Relaxed structures: C2/m CuAl(10-1) on P63mc AlN(10-10)

2 cells of CuAl(10-1) on 5 of AlN(10-10), with [010] along [2-423]; the film is strained by −0.5% and −2.6% in the plane and +1.3% along its normal. The learned potential PET-MAD placed the film on the substrate, for up to three pairs of terminations. DFT then relaxed up to 6 Å on each side of the interface, with the rest of the substrate held and the rest of the film rigid, and the same atoms of each slab alone.

The strained slab of C2/m CuAl(10-1) alone (40 Al and 40 Cu atoms), relaxed in r2SCAN+rVV10:
80
Lattice="-6.2031 4.9718 0 -3.1016 -9.9436 0 0 0 25.92" pbc="T T F"
Al -4.377 -6.082 6.482
Al -7.48 -3.595 6.482
Cu -2.735 -4.09 6.727
Cu -5.838 -1.602 6.726
Al -1.123 -2.155 7.178
Al -4.225 0.331 7.178
Al -4.989 -3.702 7.538
Al -8.09 -1.216 7.546
Cu -3.468 -1.875 7.684
Cu -6.569 0.612 7.684
Cu -3.384 -7.975 7.863
Cu -6.485 -5.487 7.867
Cu -1.891 0.034 7.858
Cu -4.992 2.521 7.858
Al -5.729 -7.688 8.51
Al -8.831 -5.203 8.509
Cu -4.091 -5.716 8.956
Cu -7.193 -3.23 8.956
Al -2.489 -3.805 9.166
Al -5.59 -1.32 9.166
Al -2.852 -1.11 9.902
Al -5.953 1.376 9.902
Cu -1.155 0.927 10.113
Cu -4.258 3.412 10.114
Al -2.597 -7.021 10.372
Al -5.698 -4.535 10.37
Cu -4.996 -6.792 11.132
Cu -8.097 -4.307 11.132
Al -3.406 1.332 11.164
Al -6.508 3.818 11.163
Cu -3.408 -4.886 11.271
Cu -6.509 -2.401 11.271
Cu -1.813 -2.962 11.379
Cu -4.915 -0.476 11.379
Al -4.191 -2.712 12.07
Al -7.292 -0.226 12.07
Cu -2.523 -0.716 12.357
Cu -5.624 1.77 12.357
Al -3.986 -8.68 12.576
Al -7.088 -6.194 12.576
Al -4.351 -6.022 13.345
Al -7.452 -3.536 13.345
Cu -2.712 -4.041 13.563
Cu -5.813 -1.555 13.563
Al -1.041 -2.043 13.852
Al -4.143 0.443 13.852
Cu -3.434 -1.812 14.516
Cu -6.536 0.674 14.516
Cu -1.837 0.115 14.637
Cu -4.939 2.601 14.637
Al -4.942 -3.615 14.718
Al -8.044 -1.129 14.718
Cu -3.346 -7.91 14.784
Cu -6.448 -5.424 14.784
Al -5.757 -7.697 15.498
Al -8.859 -5.211 15.498
Cu -4.086 -5.694 15.782
Cu -7.188 -3.208 15.782
Al -2.402 -3.672 15.996
Al -5.503 -1.186 15.996
Al -2.76 -0.962 16.72
Al -5.862 1.524 16.72
Cu -4.262 -9.002 16.937
Cu -7.364 -6.516 16.937
Al -2.615 -7.023 17.372
Al -5.716 -4.537 17.372
Cu -4.962 -6.74 18.034
Cu -3.363 -4.811 18.021
Cu -8.064 -4.254 18.034
Cu -6.464 -2.325 18.021
Cu -1.785 -2.903 18.21
Cu -4.886 -0.417 18.21
Al -3.367 1.407 18.308
Al -6.469 3.893 18.308
Al -4.135 -2.63 18.681
Al -7.236 -0.144 18.681
Cu -2.508 -0.678 19.144
Cu -5.609 1.808 19.144
Al -3.97 -8.634 19.366
Al -7.071 -6.148 19.366

The interface (110 Al, 40 Cu and 70 N atoms), relaxed in r2SCAN+rVV10:
220
Lattice="-6.2031 4.9718 0 -3.1016 -9.9436 0 0 0 44.8" pbc="T T F"
N -6.205 -6.856 6.585
N -3.103 -6.856 6.585
N -6.205 -1.884 6.585
N -3.103 -1.884 6.585
N -6.205 3.088 6.585
Al -6.206 -5.106 6.781
Al -3.104 -5.106 6.781
Al -6.206 -0.134 6.781
Al -3.104 -0.134 6.781
Al -6.206 4.838 6.781
Al -4.653 -7.439 7.351
N -7.757 -4.367 7.414
N -4.655 -4.367 7.414
N -1.553 -4.367 7.414
Al -7.755 -2.468 7.351
Al -4.653 -2.468 7.351
Al -1.552 -2.468 7.351
N -4.655 0.605 7.414
N -1.553 0.605 7.414
Al -4.653 2.504 7.351
N -4.654 -6.879 9.224
N -7.755 -1.907 9.224
N -4.654 -1.907 9.224
N -1.552 -1.907 9.224
N -4.654 3.065 9.224
Al -7.755 -4.994 9.26
Al -4.654 -4.994 9.26
Al -7.755 -0.022 9.26
Al -4.654 -0.022 9.26
Al -1.552 -0.023 9.26
N -3.103 -9.357 10.111
Al -6.204 -7.454 10.107
Al -3.103 -7.454 10.107
N -6.205 -4.386 10.111
N -3.103 -4.386 10.111
Al -6.204 -2.482 10.107
Al -3.103 -2.482 10.107
N -6.205 0.586 10.111
N -3.103 0.586 10.111
Al -6.204 2.49 10.107
N -6.203 -6.878 11.905
N -3.102 -6.878 11.905
Al -6.203 -4.98 11.905
Al -3.102 -4.98 11.905
N -6.203 -1.906 11.905
N -3.102 -1.906 11.905
Al -6.203 -0.008 11.905
Al -3.102 -0.008 11.905
N -6.203 3.066 11.905
Al -6.203 4.963 11.905
Al -4.652 -7.466 12.8
N -7.754 -4.392 12.8
N -4.652 -4.392 12.8
N -1.551 -4.392 12.8
Al -7.754 -2.494 12.8
Al -4.652 -2.494 12.8
Al -1.551 -2.494 12.8
N -4.652 0.58 12.8
N -1.551 0.58 12.8
Al -4.652 2.478 12.8
N -4.652 -6.878 14.591
Al -7.754 -4.98 14.591
Al -4.652 -4.98 14.591
N -7.754 -1.906 14.591
N -4.652 -1.906 14.591
N -1.551 -1.906 14.591
Al -7.754 -0.008 14.591
Al -4.652 -0.008 14.591
Al -1.551 -0.008 14.591
N -4.652 3.066 14.591
N -3.102 -9.364 15.486
Al -3.102 -7.466 15.486
N -6.203 -4.392 15.486
N -3.102 -4.392 15.486
Al -6.203 -2.494 15.486
Al -3.102 -2.494 15.486
N -6.203 0.58 15.486
N -3.102 0.58 15.486
Al -6.203 2.478 15.486
Al -3.102 2.478 15.486
N -6.203 -6.878 17.277
N -3.102 -6.878 17.277
Al -6.203 -4.98 17.277
Al -3.102 -4.98 17.277
N -6.203 -1.906 17.277
N -3.102 -1.906 17.277
Al -6.203 -0.008 17.277
Al -3.102 -0.008 17.277
N -6.203 3.066 17.277
Al -6.203 4.963 17.277
Al -4.652 -7.466 18.172
N -7.754 -4.392 18.172
N -4.652 -4.392 18.172
N -1.551 -4.392 18.172
Al -7.754 -2.494 18.172
Al -4.652 -2.494 18.172
Al -1.551 -2.494 18.172
N -4.652 0.58 18.172
N -1.551 0.58 18.172
Al -4.652 2.478 18.172
Al -1.564 -0.012 19.943
N -4.649 -6.871 19.974
Al -7.742 -4.974 19.954
Al -4.648 -4.972 19.974
N -7.74 -1.906 19.978
N -4.672 -1.911 19.968
N -1.565 -1.914 19.967
Al -7.754 -0.013 19.974
Al -4.679 -0.016 19.964
N -4.667 3.066 19.965
N -3.105 -9.347 20.787
Al -3.127 -2.511 20.848
N -3.122 0.584 20.811
Al -3.111 2.473 20.841
Al -3.087 -7.457 20.86
N -6.197 -4.382 20.865
N -3.09 -4.404 20.88
Al -6.201 -2.486 20.912
N -6.221 0.555 20.911
Al -6.218 2.45 20.851
Al -0.01 -0.018 22.529
N -6.213 -6.879 22.634
N -3.188 -1.882 22.618
Al -3.158 0.005 22.585
N -6.246 3.08 22.63
N -3.037 -6.879 22.688
Al -6.163 -4.999 22.656
Al -3.081 -4.972 22.704
N -6.196 -1.902 22.775
Al -6.249 0.011 22.761
N -1.553 0.606 23.349
N -7.779 -4.463 23.415
Al -4.639 -7.454 23.493
N -4.632 -4.442 23.541
Al -1.628 -2.397 23.503
N -4.666 0.665 23.49
Al -4.683 2.553 23.546
Al -7.735 -2.592 23.617
N -1.584 -4.28 23.651
Al -4.636 -2.584 23.664
Al -1.528 -0.019 25.12
Al -8.09 -4.907 25.226
Cu -4.338 -5.522 25.329
Al -4.314 0.489 25.302
Al -1.97 -4.055 25.557
Cu -3.033 -1.761 25.732
Al -5.662 -7.527 25.951
Cu -6.878 -3.027 26.067
Cu -4.933 2.856 26.183
Al -3.061 -7.676 26.497
Cu -4.383 -3.514 26.736
Al -5.287 -1.339 26.876
Cu -7.722 -0.94 26.998
Al -6.178 -5.184 27.073
Cu -6.127 0.938 27.062
Cu -1.459 0.579 27.411
Al -0.925 -1.843 27.576
Al -3.83 0.901 27.967
Cu -8.432 -4.899 28.069
Al -3.561 -5.315 28.216
Cu -5.24 -7.158 28.278
Al -6.993 -2.829 28.487
Al -3.972 -2.587 29.022
Al -7.114 -0.067 29.14
Cu -2.35 -0.606 29.34
Cu -5.518 2.004 29.321
Al -3.721 -8.509 29.654
Al -6.906 -6.009 29.679
Al -1.518 -2.636 30.385
Al -4.594 -0.167 30.401
Cu -3.084 1.666 30.374
Cu -6.183 4.154 30.395
Cu -4.575 -6.362 30.488
Cu -3.02 -4.455 30.548
Cu -7.7 -3.892 30.558
Cu -6.094 -1.978 30.581
Al -2.278 -6.688 31.308
Al -5.38 -4.202 31.308
Cu -3.711 -2.207 31.596
Cu -6.813 0.279 31.596
Al -2.074 -0.227 31.815
Al -5.175 2.259 31.815
Al -5.54 -7.512 32.583
Al -8.641 -5.027 32.583
Cu -3.901 -5.532 32.801
Cu -7.002 -3.046 32.801
Al -2.23 -3.534 33.09
Al -5.332 -1.048 33.09
Cu -4.621 -3.3 33.734
Cu -7.722 -0.814 33.734
Al -3.03 -7.59 33.941
Al -6.132 -5.104 33.941
Cu -3.019 -1.368 33.885
Cu -6.121 1.118 33.885
Cu -1.446 0.527 34.065
Cu -4.547 3.013 34.065
Al -0.767 -1.76 34.805
Al -3.869 0.725 34.805
Cu -5.244 -7.146 34.945
Cu -8.346 -4.66 34.945
Al -3.578 -5.148 35.228
Al -6.68 -2.662 35.228
Al -3.945 -2.437 35.925
Al -7.047 0.049 35.925
Cu -2.367 -0.571 36.381
Cu -5.469 1.914 36.381
Al -3.819 -8.527 36.561
Al -6.921 -6.041 36.561
Cu -3.06 1.702 37.003
Cu -6.161 4.188 37.003
Cu -4.573 -6.318 37.21
Cu -7.675 -3.832 37.21
Cu -2.986 -4.397 37.441
Cu -6.087 -1.911 37.441
Al -1.442 -2.539 37.604
Al -4.544 -0.053 37.604
Al -2.253 -6.633 37.844
Al -5.355 -4.147 37.844
Cu -3.773 -2.237 38.315
Cu -6.874 0.249 38.315

The strained slab of C2/m CuAl(10-1) alone (40 Al and 40 Cu atoms), relaxed in r2SCAN+rVV10:
80
Lattice="-6.2031 4.9718 0 -3.1016 -9.9436 0 0 0 26.88" pbc="T T F"
Al -5.102 1.986 6.837
Al -1.294 -1.632 6.991
Al -5.648 -7.591 7.347
Al -8.582 -5.063 7.384
Cu -4.029 -5.644 7.669
Cu -7.075 -3.091 7.672
Al -2.455 -3.743 7.922
Al -5.494 -1.143 8.103
Al -3.153 -7.716 8.481
Al -6.226 -5.203 8.528
Cu -4.744 -3.38 8.668
Cu -3.133 -1.516 8.748
Cu -7.86 -0.912 8.67
Cu -1.535 0.381 8.69
Cu -6.303 1.051 8.773
Cu -4.652 3.001 9.059
Al -3.898 0.717 9.416
Al -0.823 -1.764 9.688
Cu -5.359 -7.281 9.872
Cu -8.477 -4.719 9.916
Al -3.754 -5.332 10.101
Al -6.844 -2.831 10.116
Al -4.074 -2.62 10.837
Al -7.223 -0.116 10.842
Cu -2.454 -0.577 11.062
Cu -5.537 1.835 11.112
Al -3.871 -8.54 11.342
Al -6.957 -6.043 11.369
Al -4.673 -0.21 12.141
Cu -3.169 1.626 12.094
Cu -6.27 4.112 12.096
Cu -4.68 -6.414 12.213
Cu -7.786 -3.915 12.229
Al -1.592 -2.674 12.193
Cu -3.098 -4.492 12.31
Cu -6.19 -2.004 12.322
Al -2.371 -6.73 13.026
Al -5.473 -4.244 13.026
Cu -3.805 -2.248 13.314
Cu -6.906 0.238 13.314
Al -2.167 -0.269 13.533
Al -5.269 2.217 13.533
Al -5.633 -7.554 14.301
Al -8.734 -5.068 14.301
Cu -3.994 -5.573 14.52
Cu -7.096 -3.087 14.52
Al -2.323 -3.576 14.808
Al -5.425 -1.09 14.808
Cu -4.714 -3.341 15.452
Cu -7.816 -0.856 15.452
Cu -3.112 -1.409 15.603
Cu -6.214 1.077 15.603
Al -3.123 -7.631 15.659
Al -6.225 -5.145 15.659
Cu -1.539 0.486 15.783
Cu -4.641 2.972 15.783
Al -0.86 -1.802 16.523
Al -3.962 0.684 16.523
Cu -5.337 -7.187 16.663
Cu -8.439 -4.701 16.663
Al -3.671 -5.189 16.946
Al -6.773 -2.703 16.946
Al -4.038 -2.478 17.643
Al -7.14 0.008 17.643
Cu -2.46 -0.613 18.099
Cu -5.562 1.873 18.099
Al -3.913 -8.568 18.28
Al -7.014 -6.083 18.28
Cu -3.153 1.661 18.721
Cu -6.255 4.147 18.721
Cu -4.666 -6.359 18.928
Cu -7.768 -3.874 18.928
Cu -3.079 -4.438 19.159
Cu -6.181 -1.952 19.159
Al -1.535 -2.58 19.323
Al -4.637 -0.094 19.323
Al -2.346 -6.674 19.562
Al -5.448 -4.188 19.562
Cu -3.866 -2.279 20.033
Cu -6.967 0.207 20.033

The interface (110 Al, 40 Cu and 70 N atoms), relaxed in r2SCAN+rVV10:
220
Lattice="-6.2031 4.9718 0 -3.1016 -9.9436 0 0 0 44.8" pbc="T T F"
N -6.205 -6.856 6.647
N -3.103 -6.856 6.647
N -6.205 -1.884 6.647
N -3.103 -1.884 6.647
N -6.205 3.088 6.647
Al -6.206 -5.106 6.843
Al -3.104 -5.106 6.843
Al -6.206 -0.134 6.843
Al -3.104 -0.134 6.843
Al -6.206 4.838 6.843
Al -4.653 -7.439 7.413
Al -7.755 -2.468 7.413
Al -4.653 -2.468 7.413
Al -1.552 -2.468 7.413
Al -4.653 2.504 7.413
N -7.757 -4.367 7.476
N -4.655 -4.367 7.476
N -1.553 -4.367 7.476
N -4.655 0.605 7.476
N -1.553 0.605 7.476
N -4.654 -6.879 9.287
Al -7.755 -4.994 9.322
Al -4.654 -4.994 9.322
N -7.755 -1.907 9.287
N -4.654 -1.907 9.287
N -1.552 -1.907 9.287
Al -7.755 -0.022 9.322
Al -4.654 -0.022 9.322
Al -1.552 -0.023 9.322
N -4.654 3.065 9.287
N -3.103 -9.357 10.173
Al -6.204 -7.454 10.169
Al -3.103 -7.454 10.169
N -6.205 -4.386 10.173
N -3.103 -4.386 10.173
Al -6.204 -2.482 10.169
Al -3.103 -2.482 10.169
N -6.205 0.586 10.173
N -3.103 0.586 10.173
Al -6.204 2.49 10.169
N -6.203 -6.878 11.967
N -3.102 -6.878 11.967
Al -6.203 -4.98 11.967
Al -3.102 -4.98 11.967
N -6.203 -1.906 11.967
N -3.102 -1.906 11.967
Al -6.203 -0.008 11.967
Al -3.102 -0.008 11.967
N -6.203 3.066 11.967
Al -6.203 4.963 11.967
Al -4.652 -7.466 12.863
N -7.754 -4.392 12.863
N -4.652 -4.392 12.863
N -1.551 -4.392 12.863
Al -7.754 -2.494 12.863
Al -4.652 -2.494 12.863
Al -1.551 -2.494 12.863
N -4.652 0.58 12.863
N -1.551 0.58 12.863
Al -4.652 2.478 12.863
N -4.652 -6.878 14.653
Al -7.754 -4.98 14.653
Al -4.652 -4.98 14.653
N -7.754 -1.906 14.653
N -4.652 -1.906 14.653
N -1.551 -1.906 14.653
Al -7.754 -0.008 14.653
Al -4.652 -0.008 14.653
Al -1.551 -0.008 14.653
N -4.652 3.066 14.653
N -3.102 -9.364 15.549
Al -3.102 -7.466 15.549
N -6.203 -4.392 15.549
N -3.102 -4.392 15.549
Al -6.203 -2.494 15.549
Al -3.102 -2.494 15.549
N -6.203 0.58 15.549
N -3.102 0.58 15.549
Al -6.203 2.478 15.549
Al -3.102 2.478 15.549
N -6.203 -6.878 17.339
N -3.102 -6.878 17.339
Al -6.203 -4.98 17.339
Al -3.102 -4.98 17.339
N -6.203 -1.906 17.339
N -3.102 -1.906 17.339
Al -6.203 -0.008 17.339
Al -3.102 -0.008 17.339
N -6.203 3.066 17.339
Al -6.203 4.963 17.339
Al -4.652 -7.466 18.235
N -7.754 -4.392 18.235
N -4.652 -4.392 18.235
N -1.551 -4.392 18.235
Al -7.754 -2.494 18.235
Al -4.652 -2.494 18.235
Al -1.551 -2.494 18.235
N -4.652 0.58 18.235
N -1.551 0.58 18.235
Al -4.652 2.478 18.235
N -4.668 -6.878 20.035
Al -7.771 -4.986 20.015
Al -4.667 -4.977 20.032
Al -1.564 -4.972 20.025
N -7.774 -1.9 20.015
N -4.657 -1.904 20.023
N -1.551 -1.897 20.038
Al -4.657 -0.001 20.027
Al -1.562 0.001 20.037
N -4.661 3.065 20.037
N -3.102 -9.365 20.926
Al -3.114 -7.466 20.915
N -6.24 -4.399 20.911
N -3.114 -4.384 20.914
Al -6.221 -2.501 20.877
Al -3.104 -2.493 20.917
N -6.211 0.601 20.896
N -3.114 0.583 20.936
Al -6.209 2.483 20.939
Al -3.113 2.471 20.932
N -6.243 -1.84 22.631
N -3.121 -6.836 22.708
Al -6.257 -4.988 22.713
Al -3.147 -4.936 22.73
N -3.106 -1.875 22.716
Al -6.216 0.035 22.685
Al -0.006 -0.015 22.725
N -6.22 -6.882 22.758
Al -3.109 0.004 22.76
N -6.184 3.063 22.78
N -4.727 -4.272 23.438
N -1.561 -4.331 23.526
Al -7.732 -2.46 23.54
Al -4.701 -2.435 23.465
Al -4.648 -7.509 23.637
N -7.793 -4.355 23.648
N -4.681 0.554 23.598
N -1.537 0.581 23.55
Al -4.641 2.386 23.614
Al -1.586 -2.447 23.671
Cu -5.617 -3.986 25.189
Cu -1.31 -0.32 25.29
Cu -2.978 -6.784 25.448
Al -7.589 0.267 25.358
Al -8.205 -4.156 25.569
Cu -5.086 0.098 25.636
Cu -6.834 -1.963 26.038
Al -5.202 -6.247 26.103
Cu -2.078 -2.473 26.232
Cu -3.588 -4.496 26.313
Al -4.434 -2.156 26.344
Cu -3.631 1.923 26.336
Al -6.001 2.227 26.823
Cu -4.217 -8.345 27.044
Al -2.799 -0.224 27.127
Cu -7.456 -5.863 27.186
Al -5.993 -3.931 27.571
Al -2.67 -6.394 27.699
Al -6.195 -1.1 28.239
Al -2.998 -3.632 28.36
Cu -4.554 0.84 28.446
Cu -1.345 -1.665 28.521
Al -9.005 -4.615 28.612
Al -5.866 -7.131 28.672
Cu -5.195 3.077 29.448
Al -3.658 -1.231 29.544
Cu -2.1 0.565 29.494
Cu -6.734 -4.996 29.64
Al -6.711 1.247 29.561
Cu -3.626 -7.512 29.665
Cu -5.143 -3.062 29.744
Cu -2.027 -5.524 29.818
Al -4.433 -5.328 30.416
Al -7.515 -2.816 30.42
Cu -2.751 -3.301 30.738
Cu -5.852 -0.815 30.738
Al -1.113 -1.321 30.957
Al -4.214 1.165 30.957
Al -4.579 -8.606 31.725
Al -7.68 -6.121 31.725
Cu -2.94 -6.626 31.943
Cu -6.041 -4.14 31.943
Al -4.371 -2.142 32.232
Al -7.472 0.344 32.232
Cu -3.667 -4.395 32.967
Cu -2.07 -2.476 33.037
Cu -6.769 -1.91 32.967
Cu -5.171 0.01 33.037
Al -5.169 -6.198 33.059
Al -8.271 -3.712 33.059
Cu -0.476 -0.555 33.185
Cu -3.577 1.931 33.185
Al -2.896 -0.354 33.888
Al -5.997 2.132 33.888
Cu -4.285 -8.241 34.125
Cu -7.387 -5.756 34.125
Al -2.634 -6.263 34.405
Al -5.736 -3.777 34.405
Al -3.006 -3.566 35.151
Al -6.107 -1.08 35.151
Cu -1.399 -1.66 35.375
Cu -4.501 0.826 35.375
Al -5.917 -7.084 35.693
Al -9.018 -4.598 35.693
Cu -2.118 0.587 36.187
Cu -5.22 3.073 36.187
Cu -3.588 -7.39 36.466
Cu -6.689 -4.904 36.466
Cu -2.008 -5.485 36.617
Cu -5.11 -2.999 36.617
Al -3.595 -1.165 36.76
Al -6.697 1.321 36.76
Al -4.375 -5.233 37.219
Al -7.477 -2.747 37.219
Cu -2.73 -3.247 37.568
Cu -5.832 -0.762 37.568
Al -1.095 -1.218 37.885
Al -4.197 1.268 37.885
Al -4.628 -8.461 38.379
Al -7.729 -5.975 38.379

The strained slab of C2/m CuAl(10-1) alone (40 Al and 40 Cu atoms), relaxed in r2SCAN+rVV10:
80
Lattice="-6.2031 4.9718 0 -3.1016 -9.9436 0 0 0 26.88" pbc="T T F"
Cu -3.026 -6.591 6.893
Cu -6.127 -4.105 6.893
Al -4.54 -2.181 7.264
Al -7.641 0.305 7.264
Al -5.325 -6.254 7.628
Al -8.427 -3.768 7.628
Cu -3.802 -4.412 7.716
Cu -6.903 -1.926 7.716
Cu -2.233 -2.506 7.923
Cu -5.335 -0.02 7.923
Cu -0.641 -0.579 8.12
Cu -3.743 1.907 8.12
Al -2.985 -0.298 8.584
Al -6.087 2.188 8.584
Cu -4.434 -8.258 8.758
Cu -7.536 -5.772 8.758
Al -2.847 -6.377 9.251
Al -5.948 -3.891 9.251
Al -3.201 -3.661 9.938
Al -6.303 -1.175 9.938
Cu -1.547 -1.672 10.187
Cu -4.649 0.814 10.187
Al -6.029 -7.059 10.334
Al -9.131 -4.573 10.334
Cu -2.24 0.608 11.099
Cu -5.341 3.094 11.099
Al -3.766 -1.231 11.193
Al -6.867 1.255 11.193
Cu -3.775 -7.457 11.291
Cu -6.876 -4.971 11.291
Cu -2.173 -5.52 11.426
Cu -5.274 -3.034 11.426
Al -4.561 -5.286 12.054
Al -7.663 -2.8 12.054
Cu -2.883 -3.272 12.375
Cu -5.985 -0.787 12.375
Al -1.246 -1.293 12.594
Al -4.347 1.193 12.594
Al -4.711 -8.578 13.362
Al -7.813 -6.092 13.362
Cu -3.073 -6.598 13.581
Cu -6.174 -4.112 13.581
Al -4.504 -2.114 13.87
Al -7.605 0.372 13.87
Cu -3.8 -4.367 14.604
Cu -6.901 -1.881 14.604
Al -5.302 -6.17 14.696
Al -8.404 -3.684 14.696
Cu -2.203 -2.448 14.674
Cu -5.304 0.038 14.674
Cu -0.609 -0.527 14.822
Cu -3.71 1.959 14.822
Al -3.028 -0.326 15.525
Al -6.13 2.16 15.525
Cu -4.418 -8.213 15.762
Cu -7.52 -5.727 15.762
Al -2.767 -6.235 16.043
Al -5.869 -3.749 16.043
Al -3.139 -3.538 16.788
Al -6.24 -1.052 16.788
Cu -1.532 -1.632 17.012
Cu -4.633 0.854 17.012
Al -6.05 -7.056 17.33
Al -9.151 -4.57 17.33
Cu -2.251 0.615 17.824
Cu -5.353 3.101 17.824
Cu -3.721 -7.362 18.103
Cu -6.822 -4.876 18.103
Cu -2.141 -5.457 18.255
Cu -5.243 -2.971 18.255
Al -3.728 -1.136 18.397
Al -6.83 1.349 18.397
Al -4.508 -5.205 18.856
Al -7.61 -2.719 18.856
Cu -2.863 -3.219 19.205
Cu -5.964 -0.733 19.205
Al -1.228 -1.19 19.522
Al -4.33 1.296 19.522
Al -4.761 -8.433 20.016
Al -7.862 -5.947 20.016
